Relaxed structures from a DFT study of Si2Cl6 adsorbed on Si-terminated tetragonal MoSi2(112)

They can include metastable forms and reference structures, such as a clean host or a free molecule. Learned potentials proposed many of the starting structures, and made any amorphous part.

A slab (Cl6Mo24Si62), relaxed in rev-vdW-DF2 with the first 48 atoms held:
92
Lattice="12.8556 0 0 -3.222 9.6417 0 0 0 27.5" pbc="T T F"
Si 3.178 3.18 6
Si 9.606 3.18 6
Si -0.039 6.394 6
Si 6.389 6.394 6
Si 3.172 9.608 6
Si 9.6 9.608 6
Si 5.609 2.397 6.673
Si 12.036 2.397 6.673
Si 2.392 5.611 6.673
Si 8.82 5.611 6.673
Si -0.825 8.825 6.673
Si 5.603 8.825 6.673
Mo 1.581 1.583 7.321
Mo 8.009 1.583 7.321
Mo 4.793 4.797 7.321
Mo 11.22 4.797 7.321
Mo 1.576 8.011 7.321
Mo 8.004 8.011 7.321
Si 3.982 0.769 7.968
Si 10.41 0.769 7.968
Si 0.765 3.983 7.968
Si 7.193 3.983 7.968
Si 3.977 7.197 7.968
Si 10.404 7.197 7.968
Si 3.196 3.199 8.641
Si 9.624 3.199 8.641
Si -0.02 6.413 8.641
Si 6.407 6.413 8.641
Si 3.191 9.627 8.641
Si 9.619 9.627 8.641
Mo 5.597 2.385 9.289
Mo 12.024 2.385 9.289
Mo 2.38 5.599 9.289
Mo 8.808 5.599 9.289
Mo -0.836 8.813 9.289
Mo 5.591 8.813 9.289
Si 1.57 1.571 9.937
Si 7.997 1.571 9.937
Si 4.781 4.785 9.937
Si 11.209 4.785 9.937
Si 1.564 7.999 9.937
Si 7.992 7.999 9.937
Si 4 0.787 10.609
Si 10.428 0.787 10.609
Si 0.784 4.001 10.609
Si 7.212 4.001 10.609
Si 3.995 7.215 10.609
Si 10.423 7.215 10.609
Mo 3.189 3.19 11.263
Mo 9.617 3.191 11.261
Mo -0.028 6.404 11.263
Mo 6.4 6.402 11.256
Mo 3.182 9.618 11.258
Mo 9.612 9.617 11.262
Si 2.393 5.617 11.85
Si 5.604 8.831 11.844
Si 5.61 2.402 11.854
Si 12.038 2.403 11.852
Si 8.82 5.617 11.852
Si -0.824 8.831 11.854
Si 1.589 1.573 12.735
Si 8.018 1.573 12.735
Si 4.803 4.788 12.734
Si 11.227 4.787 12.734
Si 1.585 8.002 12.734
Si 8.012 8.001 12.736
Mo 4.024 0.809 13.168
Mo 10.452 0.808 13.16
Mo 0.806 4.022 13.167
Mo 7.236 4.021 13.167
Mo -2.41 7.235 13.168
Mo 4.02 7.237 13.159
Si 6.434 6.373 13.849
Si 3.218 3.159 13.861
Si 9.647 3.157 13.86
Si 0.003 6.372 13.861
Si 3.215 9.589 13.851
Si 9.64 9.587 13.861
Si -0.637 2.323 14.333
Si 5.796 2.322 14.339
Si 2.581 5.537 14.327
Si 9.004 5.537 14.335
Si -0.635 8.749 14.336
Si 5.787 8.752 14.315
Cl 5.254 5.592 17.217
Cl 7.614 7.956 17.348
Cl 2.538 8.288 17.263
Cl 8.118 1.015 17.363
Si 5.897 7.256 18.229
Si 4.217 8.934 18.248
Cl 6.329 6.722 20.158
Cl 3.722 9.351 20.191

A slab (Cl6Mo24Si62), relaxed in rev-vdW-DF2 with the first 48 atoms held:
92
Lattice="12.8556 0 0 -3.222 9.6417 0 0 0 27.5" pbc="T T F"
Si 3.178 3.18 6
Si 9.606 3.18 6
Si -0.039 6.394 6
Si 6.389 6.394 6
Si 3.172 9.608 6
Si 9.6 9.608 6
Si 5.609 2.397 6.673
Si 12.036 2.397 6.673
Si 2.392 5.611 6.673
Si 8.82 5.611 6.673
Si -0.825 8.825 6.673
Si 5.603 8.825 6.673
Mo 1.581 1.583 7.321
Mo 8.009 1.583 7.321
Mo 4.793 4.797 7.321
Mo 11.22 4.797 7.321
Mo 1.576 8.011 7.321
Mo 8.004 8.011 7.321
Si 3.982 0.769 7.968
Si 10.41 0.769 7.968
Si 0.765 3.983 7.968
Si 7.193 3.983 7.968
Si 3.977 7.197 7.968
Si 10.404 7.197 7.968
Si 3.196 3.199 8.641
Si 9.624 3.199 8.641
Si -0.02 6.413 8.641
Si 6.407 6.413 8.641
Si 3.191 9.627 8.641
Si 9.619 9.627 8.641
Mo 5.597 2.385 9.289
Mo 12.024 2.385 9.289
Mo 2.38 5.599 9.289
Mo 8.808 5.599 9.289
Mo -0.836 8.813 9.289
Mo 5.591 8.813 9.289
Si 1.57 1.571 9.937
Si 7.997 1.571 9.937
Si 4.781 4.785 9.937
Si 11.209 4.785 9.937
Si 1.564 7.999 9.937
Si 7.992 7.999 9.937
Si 4 0.787 10.609
Si 10.428 0.787 10.609
Si 0.784 4.001 10.609
Si 7.212 4.001 10.609
Si 3.995 7.215 10.609
Si 10.423 7.215 10.609
Mo 3.189 3.19 11.262
Mo 9.616 3.189 11.262
Mo -0.028 6.403 11.263
Mo 6.4 6.403 11.262
Mo 3.184 9.617 11.263
Mo 9.61 9.618 11.263
Si 5.608 2.405 11.844
Si -0.826 8.833 11.843
Si 12.038 2.402 11.851
Si 2.391 5.618 11.852
Si 8.82 5.618 11.852
Si 5.604 8.83 11.853
Si 1.589 1.572 12.737
Si 8.022 1.571 12.726
Si 4.803 4.787 12.728
Si 11.229 4.786 12.73
Si 1.587 7.997 12.733
Si 8.013 8 12.733
Mo 4.026 0.809 13.16
Mo 10.451 0.808 13.168
Mo 0.808 4.022 13.168
Mo 7.236 4.022 13.169
Mo -2.41 7.235 13.164
Mo 4.019 7.235 13.168
Si 3.223 3.149 13.859
Si 9.647 3.156 13.86
Si 0.003 6.366 13.863
Si 6.433 6.368 13.86
Si 3.215 9.579 13.86
Si 9.643 9.585 13.863
Si -0.631 2.322 14.33
Si 5.818 2.301 14.313
Si 2.607 5.51 14.33
Si 9.027 5.526 14.332
Si -0.616 8.737 14.308
Si 5.808 8.736 14.333
Cl 1.872 1.903 17.041
Cl 2.035 8.162 17.046
Cl -1.217 7.718 17.699
Cl 5.11 2.314 17.785
Si 3.373 1.36 18.327
Si 0.5 8.667 18.307
Cl 2.852 1.94 20.221
Cl 0.976 8.048 20.2

A slab (Cl6Mo24Si62), relaxed in rev-vdW-DF2 with the first 48 atoms held:
92
Lattice="12.8556 0 0 -3.222 9.6417 0 0 0 27.5" pbc="T T F"
Si 3.178 3.18 6
Si 9.606 3.18 6
Si -0.039 6.394 6
Si 6.389 6.394 6
Si 3.172 9.608 6
Si 9.6 9.608 6
Si 5.609 2.397 6.673
Si 12.036 2.397 6.673
Si 2.392 5.611 6.673
Si 8.82 5.611 6.673
Si -0.825 8.825 6.673
Si 5.603 8.825 6.673
Mo 1.581 1.583 7.321
Mo 8.009 1.583 7.321
Mo 4.793 4.797 7.321
Mo 11.22 4.797 7.321
Mo 1.576 8.011 7.321
Mo 8.004 8.011 7.321
Si 3.982 0.769 7.968
Si 10.41 0.769 7.968
Si 0.765 3.983 7.968
Si 7.193 3.983 7.968
Si 3.977 7.197 7.968
Si 10.404 7.197 7.968
Si 3.196 3.199 8.641
Si 9.624 3.199 8.641
Si -0.02 6.413 8.641
Si 6.407 6.413 8.641
Si 3.191 9.627 8.641
Si 9.619 9.627 8.641
Mo 5.597 2.385 9.289
Mo 12.024 2.385 9.289
Mo 2.38 5.599 9.289
Mo 8.808 5.599 9.289
Mo -0.836 8.813 9.289
Mo 5.591 8.813 9.289
Si 1.57 1.571 9.937
Si 7.997 1.571 9.937
Si 4.781 4.785 9.937
Si 11.209 4.785 9.937
Si 1.564 7.999 9.937
Si 7.992 7.999 9.937
Si 4 0.787 10.609
Si 10.428 0.787 10.609
Si 0.784 4.001 10.609
Si 7.212 4.001 10.609
Si 3.995 7.215 10.609
Si 10.423 7.215 10.609
Mo 3.191 3.19 11.261
Mo 9.615 3.191 11.258
Mo -0.028 6.405 11.261
Mo 6.401 6.404 11.262
Mo 3.184 9.618 11.262
Mo 9.612 9.617 11.256
Si 5.609 2.404 11.853
Si 12.038 2.401 11.851
Si 2.395 5.617 11.852
Si 8.821 5.617 11.853
Si -0.823 8.831 11.852
Si 5.605 8.83 11.853
Si 1.588 1.576 12.74
Si 8.018 1.575 12.733
Si 4.8 4.789 12.737
Si 11.23 4.789 12.735
Si 1.583 8.002 12.736
Si 8.013 8.002 12.736
Mo 4.024 0.808 13.167
Mo 10.451 0.808 13.159
Mo 0.807 4.022 13.156
Mo 7.236 4.022 13.168
Mo -2.409 7.237 13.167
Mo 4.018 7.236 13.168
Si 9.64 9.597 13.85
Si 3.217 3.164 13.859
Si 9.649 3.164 13.85
Si 0.002 6.378 13.859
Si 6.429 6.377 13.859
Si 3.214 9.588 13.859
Si -0.657 2.343 14.33
Si 5.793 2.325 14.336
Si 2.556 5.547 14.334
Si 9.001 5.543 14.338
Si -0.659 8.768 14.336
Si 5.786 8.759 14.338
Cl 1.558 1.884 17.257
Cl 9.335 2.248 17.34
Cl -1.178 4.638 17.275
Cl 8.788 9.197 17.318
Si -0.138 1.255 18.226
Si 11.046 2.941 18.238
Cl 0.357 0.799 20.161
Cl 10.612 3.423 20.181

A slab (Cl6Mo24Si62), relaxed in rev-vdW-DF2 with the first 48 atoms held:
92
Lattice="12.8556 0 0 -3.222 9.6417 0 0 0 27.5" pbc="T T F"
Si 3.178 3.18 6
Si 9.606 3.18 6
Si -0.039 6.394 6
Si 6.389 6.394 6
Si 3.172 9.608 6
Si 9.6 9.608 6
Si 5.609 2.397 6.673
Si 12.036 2.397 6.673
Si 2.392 5.611 6.673
Si 8.82 5.611 6.673
Si -0.825 8.825 6.673
Si 5.603 8.825 6.673
Mo 1.581 1.583 7.321
Mo 8.009 1.583 7.321
Mo 4.793 4.797 7.321
Mo 11.22 4.797 7.321
Mo 1.576 8.011 7.321
Mo 8.004 8.011 7.321
Si 3.982 0.769 7.968
Si 10.41 0.769 7.968
Si 0.765 3.983 7.968
Si 7.193 3.983 7.968
Si 3.977 7.197 7.968
Si 10.404 7.197 7.968
Si 3.196 3.199 8.641
Si 9.624 3.199 8.641
Si -0.02 6.413 8.641
Si 6.407 6.413 8.641
Si 3.191 9.627 8.641
Si 9.619 9.627 8.641
Mo 5.597 2.385 9.289
Mo 12.024 2.385 9.289
Mo 2.38 5.599 9.289
Mo 8.808 5.599 9.289
Mo -0.836 8.813 9.289
Mo 5.591 8.813 9.289
Si 1.57 1.571 9.937
Si 7.997 1.571 9.937
Si 4.781 4.785 9.937
Si 11.209 4.785 9.937
Si 1.564 7.999 9.937
Si 7.992 7.999 9.937
Si 4 0.787 10.609
Si 10.428 0.787 10.609
Si 0.784 4.001 10.609
Si 7.212 4.001 10.609
Si 3.995 7.215 10.609
Si 10.423 7.215 10.609
Mo 3.188 3.189 11.261
Mo 9.617 3.19 11.264
Mo -0.028 6.404 11.262
Mo 6.399 6.404 11.262
Mo 3.183 9.617 11.262
Mo 9.612 9.617 11.263
Si 5.609 2.402 11.849
Si 12.036 2.404 11.845
Si 8.821 5.617 11.845
Si 2.393 5.617 11.852
Si -0.823 8.83 11.853
Si 5.601 8.832 11.852
Si 1.592 1.571 12.729
Si 8.018 1.573 12.739
Si 4.799 4.786 12.73
Si 11.23 4.787 12.736
Si 1.586 8.002 12.732
Si 8.012 8 12.727
Mo 4.023 0.808 13.168
Mo 10.452 0.806 13.163
Mo 0.809 4.022 13.164
Mo 7.233 4.022 13.161
Mo -2.41 7.236 13.167
Mo 4.018 7.235 13.169
Si 3.218 3.159 13.859
Si 9.648 3.157 13.862
Si 0.006 6.371 13.857
Si 6.428 6.366 13.86
Si 3.217 9.588 13.86
Si 9.64 9.58 13.863
Si -0.617 2.311 14.313
Si 5.793 2.328 14.325
Si 2.582 5.532 14.334
Si 9.002 5.537 14.317
Si -0.63 8.743 14.335
Si 5.811 8.735 14.329
Cl 8.28 1.64 17.036
Cl -1.409 5.069 17.1
Cl 7.651 4.843 17.79
Cl 11.991 1.871 17.925
Si 8.657 3.151 18.368
Si 10.973 3.582 18.427
Cl 8.018 2.579 20.227
Cl -1.338 4.167 20.312

A slab (Cl6Mo24Si62), relaxed in rev-vdW-DF2 with the first 48 atoms held:
92
Lattice="12.8556 0 0 -3.222 9.6417 0 0 0 27.5" pbc="T T F"
Si 3.178 3.18 6
Si 9.606 3.18 6
Si -0.039 6.394 6
Si 6.389 6.394 6
Si 3.172 9.608 6
Si 9.6 9.608 6
Si 5.609 2.397 6.673
Si 12.036 2.397 6.673
Si 2.392 5.611 6.673
Si 8.82 5.611 6.673
Si -0.825 8.825 6.673
Si 5.603 8.825 6.673
Mo 1.581 1.583 7.321
Mo 8.009 1.583 7.321
Mo 4.793 4.797 7.321
Mo 11.22 4.797 7.321
Mo 1.576 8.011 7.321
Mo 8.004 8.011 7.321
Si 3.982 0.769 7.968
Si 10.41 0.769 7.968
Si 0.765 3.983 7.968
Si 7.193 3.983 7.968
Si 3.977 7.197 7.968
Si 10.404 7.197 7.968
Si 3.196 3.199 8.641
Si 9.624 3.199 8.641
Si -0.02 6.413 8.641
Si 6.407 6.413 8.641
Si 3.191 9.627 8.641
Si 9.619 9.627 8.641
Mo 5.597 2.385 9.289
Mo 12.024 2.385 9.289
Mo 2.38 5.599 9.289
Mo 8.808 5.599 9.289
Mo -0.836 8.813 9.289
Mo 5.591 8.813 9.289
Si 1.57 1.571 9.937
Si 7.997 1.571 9.937
Si 4.781 4.785 9.937
Si 11.209 4.785 9.937
Si 1.564 7.999 9.937
Si 7.992 7.999 9.937
Si 4 0.787 10.609
Si 10.428 0.787 10.609
Si 0.784 4.001 10.609
Si 7.212 4.001 10.609
Si 3.995 7.215 10.609
Si 10.423 7.215 10.609
Mo 3.189 3.189 11.262
Mo 9.617 3.189 11.263
Mo -0.027 6.403 11.263
Mo 6.399 6.403 11.262
Mo 3.182 9.617 11.262
Mo 9.611 9.618 11.262
Si 8.818 5.619 11.843
Si -0.824 8.833 11.844
Si 5.604 8.83 11.849
Si 5.608 2.404 11.852
Si 12.036 2.403 11.853
Si 2.393 5.615 11.853
Si 1.591 1.573 12.73
Si 8.017 1.572 12.73
Si 4.802 4.786 12.733
Si 11.232 4.784 12.732
Si 1.589 8 12.727
Si 8.012 8 12.737
Mo 4.025 0.808 13.169
Mo 10.452 0.808 13.168
Mo 0.808 4.021 13.167
Mo 7.234 4.021 13.164
Mo -2.407 7.237 13.16
Mo 4.018 7.236 13.168
Si 3.222 3.156 13.86
Si 9.647 3.151 13.864
Si 0.005 6.366 13.859
Si 6.433 6.369 13.862
Si 3.213 9.584 13.86
Si 9.646 9.579 13.859
Si -0.608 2.301 14.335
Si 5.813 2.313 14.333
Si 2.59 5.527 14.335
Si 9.029 5.523 14.308
Si -0.619 8.732 14.313
Si 5.795 8.745 14.324
Cl -1.206 4.983 17.028
Cl 8.242 8.349 17.073
Cl 7.815 5.083 17.677
Cl -0.829 8.217 17.805
Si -1.767 6.465 18.329
Si 8.752 6.796 18.31
Cl -1.184 5.929 20.218
Cl 8.129 7.24 20.209
